Relaxed crystal structures

CuGaSi2O6 (C2/c), relaxed in r2SCAN:
{"group": "C2/c", "cell": {"a": 9.614, "b": 8.708, "c": 5.298, "beta": 110.3}, "sites": [["Cu", "4e", 0, 0.2798, 0.25], ["Ga", "4e", 0, 0.9009, 0.25], ["Si", "8f", 0.2966, 0.09, 0.2544], ["O", "8f", 0.1147, 0.0778, 0.1386], ["O", "8f", 0.3645, 0.2594, 0.3158], ["O", "8f", 0.3566, 1.0011, 0.0417]]}

Na3CuGa4Si8O24 (P2), relaxed in r2SCAN:
{"group": "P2", "cell": {"a": 5.285, "b": 8.694, "c": 9.363, "beta": 103.98}, "sites": [["Na", "1a", 0, 0, 0], ["Na", "1b", 0, 0.9054, 0.5], ["Na", "1c", 0.5, 0.4045, 0], ["Cu", "1d", 0.5, 0.4862, 0.5], ["Ga", "1a", 0, 0.6054, 0], ["Ga", "1b", 0, 0.3003, 0.5], ["Ga", "1c", 0.5, 0.7988, 0], ["Ga", "1d", 0.5, 0.1021, 0.5], ["Si", "2e", 0.1928, 0.2942, 0.2077], ["Si", "2e", 0.2004, 0.6114, 0.7065], ["Si", "2e", 0.301, 0.792, 0.2928], ["Si", "2e", 0.3078, 0.111, 0.792], ["O", "2e", 0.0799, 0.6969, 0.3533], ["O", "2e", 0.0908, 0.2111, 0.8527], ["O", "2e", 0.1922, 0.462, 0.1397], ["O", "2e", 0.2025, 0.4429, 0.6376], ["O", "2e", 0.2264, 0.7796, 0.1127], ["O", "2e", 0.229, 0.1237, 0.6123], ["O", "2e", 0.2714, 0.2812, 0.3877], ["O", "2e", 0.2752, 0.6231, 0.8865], ["O", "2e", 0.3039, 0.9617, 0.3588], ["O", "2e", 0.3072, 0.9428, 0.8599], ["O", "2e", 0.4092, 0.1943, 0.1466], ["O", "2e", 0.4167, 0.7094, 0.6442]]}

Na3AuGa4Si8O24 (P2), relaxed in r2SCAN:
{"group": "P2", "cell": {"a": 5.297, "b": 8.762, "c": 9.441, "beta": 104.48}, "sites": [["Na", "1a", 0, 0, 0], ["Na", "1b", 0, 0.9031, 0.5], ["Na", "1c", 0.5, 0.4024, 0], ["Au", "1d", 0.5, 0.5017, 0.5], ["Ga", "1a", 0, 0.6026, 0], ["Ga", "1b", 0, 0.2974, 0.5], ["Ga", "1c", 0.5, 0.8003, 0], ["Ga", "1d", 0.5, 0.1007, 0.5], ["Si", "2e", 0.1894, 0.2915, 0.2074], ["Si", "2e", 0.1881, 0.6124, 0.7107], ["Si", "2e", 0.3101, 0.794, 0.2899], ["Si", "2e", 0.3093, 0.1108, 0.7923], ["O", "2e", 0.0909, 0.6985, 0.3497], ["O", "2e", 0.0951, 0.21, 0.8544], ["O", "2e", 0.1913, 0.4589, 0.1407], ["O", "2e", 0.1815, 0.4433, 0.6447], ["O", "2e", 0.2294, 0.7796, 0.1113], ["O", "2e", 0.2295, 0.1239, 0.6135], ["O", "2e", 0.2645, 0.2699, 0.3861], ["O", "2e", 0.2709, 0.6233, 0.8894], ["O", "2e", 0.3092, 0.9601, 0.3588], ["O", "2e", 0.3082, 0.944, 0.8604], ["O", "2e", 0.4066, 0.1933, 0.1472], ["O", "2e", 0.4, 0.7169, 0.6516]]}

Li3CuGa4Si8O24 (P1), relaxed in r2SCAN:
{"group": "P1", "cell": {"a": 9.556, "b": 8.627, "c": 5.253, "alpha": 90.14, "beta": 110.09, "gamma": 89.87}, "sites": [["Cu", "1a", 0.2458, 0.0334, 0.2504], ["Li", "1a", 0.7518, 0.507, 0.2654], ["Li", "1a", 0.7517, 0.9929, 0.7651], ["Li", "1a", 0.2496, 0.4937, 0.7365], ["Ga", "1a", 0.2499, 0.6509, 0.2369], ["Ga", "1a", 0.7488, 0.1495, 0.2642], ["Ga", "1a", 0.7498, 0.3508, 0.7648], ["Ga", "1a", 0.2496, 0.8479, 0.7386], ["Si", "1a", 0.0473, 0.341, 0.2703], ["Si", "1a", 0.9511, 0.8394, 0.2296], ["Si", "1a", 0.9516, 0.6591, 0.7282], ["Si", "1a", 0.0458, 0.1589, 0.7653], ["Si", "1a", 0.5486, 0.8403, 0.249], ["Si", "1a", 0.4516, 0.3419, 0.2534], ["Si", "1a", 0.452, 0.1618, 0.7542], ["Si", "1a", 0.5494, 0.6609, 0.7497], ["O", "1a", 0.8645, 0.332, 0.1569], ["O", "1a", 0.1341, 0.8257, 0.3467], ["O", "1a", 0.1347, 0.667, 0.8426], ["O", "1a", 0.8631, 0.1687, 0.656], ["O", "1a", 0.3651, 0.83, 0.1288], ["O", "1a", 0.635, 0.3342, 0.3707], ["O", "1a", 0.6354, 0.1671, 0.871], ["O", "1a", 0.3658, 0.6667, 0.6322], ["O", "1a", 0.1161, 0.5107, 0.3117], ["O", "1a", 0.8841, 0.0109, 0.189], ["O", "1a", 0.885, 0.4878, 0.689], ["O", "1a", 0.1088, 0.9862, 0.7959], ["O", "1a", 0.6211, 0.0061, 0.3523], ["O", "1a", 0.3781, 0.5069, 0.1505], ["O", "1a", 0.38, 0.9944, 0.658], ["O", "1a", 0.623, 0.4956, 0.8535], ["O", "1a", 0.108, 0.2647, 0.5722], ["O", "1a", 0.891, 0.7646, 0.9256], ["O", "1a", 0.8893, 0.7339, 0.4247], ["O", "1a", 0.1076, 0.2357, 0.0695], ["O", "1a", 0.6051, 0.7238, 0.5087], ["O", "1a", 0.3951, 0.2269, 0.9919], ["O", "1a", 0.3962, 0.2797, 0.496], ["O", "1a", 0.6058, 0.7782, 0.0087]]}

CuGaSi2O6 (C2/c), relaxed in r2SCAN:
{"group": "C2/c", "cell": {"a": 10.683, "b": 11.021, "c": 5.279, "beta": 119.67}, "sites": [["Cu", "4e", 0, 0.1154, 0.25], ["Ga", "4e", 0, 0.7722, 0.25], ["Si", "8f", 0.2771, 0.0798, 0.2133], ["O", "8f", 0.1073, 0.1223, 0.0605], ["O", "8f", 0.3817, 0.1944, 0.3454], ["O", "8f", 0.3032, 0.0168, 0.9654]]}

Ag3Ga2(AsO4)3 (Ia-3d), relaxed in r2SCAN:
{"group": "Ia-3d", "cell": {"a": 12.343}, "sites": [["Ag", "24c", 0.125, 0, 0.25], ["Ga", "16a", 0, 0, 0], ["As", "24d", 0.375, 0, 0.25], ["O", "96h", 0.0408, 0.0445, 0.6502]]}

AgGaGe2O6 (C2/c), relaxed in r2SCAN:
{"group": "C2/c", "cell": {"a": 9.985, "b": 8.96, "c": 5.514, "beta": 107.52}, "sites": [["Ag", "4e", 0, 0.2992, 0.25], ["Ga", "4e", 0, 0.9054, 0.25], ["Ge", "8f", 0.2871, 0.0957, 0.2174], ["O", "8f", 0.1032, 0.0744, 0.1239], ["O", "8f", 0.3526, 0.2745, 0.2797], ["O", "8f", 0.3595, 0.0022, 0.0067]]}

Na7CuGa8Si16O48 (C2), relaxed in r2SCAN:
{"group": "C2", "cell": {"a": 10.559, "b": 17.397, "c": 9.57, "beta": 108.07}, "sites": [["Cu", "2b", 0, 0.242, 0.5], ["Na", "2b", 0, 0.7504, 0.5], ["Na", "2a", 0, 0.0005, 0], ["Na", "2a", 0, 0.5005, 0], ["Na", "4c", 0.2495, 0.4519, 0.501], ["Na", "4c", 0.7503, 0.2017, -0.0005], ["Ga", "2a", 0, 0.3028, 0], ["Ga", "2a", 0, 0.8021, 0], ["Ga", "2b", 0, 0.0505, 0.5], ["Ga", "2b", 0, 0.5525, 0.5], ["Ga", "4c", 0.2491, 0.1501, 0.4989], ["Ga", "4c", 0.7502, 0.3996, 0.0009], ["Si", "4c", 0.0079, 0.1471, 0.2078], ["Si", "4c", 0.0082, 0.6467, 0.2081], ["Si", "4c", 0.2539, 0.3058, 0.7059], ["Si", "4c", 0.2574, 0.8057, 0.7087], ["Si", "4c", 0.9938, 0.3973, 0.2928], ["Si", "4c", 0.9935, 0.8956, 0.2914], ["Si", "4c", 0.2415, 0.0553, 0.7919], ["Si", "4c", 0.242, 0.5555, 0.7918], ["O", "4c", 0.1334, 0.3488, 0.3525], ["O", "4c", 0.1318, 0.8453, 0.3538], ["O", "4c", 0.3795, 0.106, 0.8527], ["O", "4c", 0.3802, 0.6059, 0.8532], ["O", "4c", 0.9736, 0.231, 0.1402], ["O", "4c", 0.9733, 0.7306, 0.1402], ["O", "4c", 0.214, 0.2223, 0.6348], ["O", "4c", 0.2242, 0.7214, 0.6416], ["O", "4c", 0.9425, 0.3905, 0.1131], ["O", "4c", 0.9427, 0.8896, 0.1118], ["O", "4c", 0.1915, 0.0616, 0.6124], ["O", "4c", 0.192, 0.5622, 0.6123], ["O", "4c", 0.0576, 0.1393, 0.3874], ["O", "4c", 0.0592, 0.6413, 0.3877], ["O", "4c", 0.306, 0.3113, 0.8857], ["O", "4c", 0.3075, 0.812, 0.8883], ["O", "4c", 0.0273, 0.4819, 0.3589], ["O", "4c", 0.0277, 0.9797, 0.359], ["O", "4c", 0.2772, 0.4715, 0.8593], ["O", "4c", 0.2762, 0.9715, 0.8602], ["O", "4c", 0.8698, 0.0968, 0.1465], ["O", "4c", 0.87, 0.5964, 0.147], ["O", "4c", 0.1181, 0.3577, 0.6446], ["O", "4c", 0.1178, 0.8546, 0.6471]]}
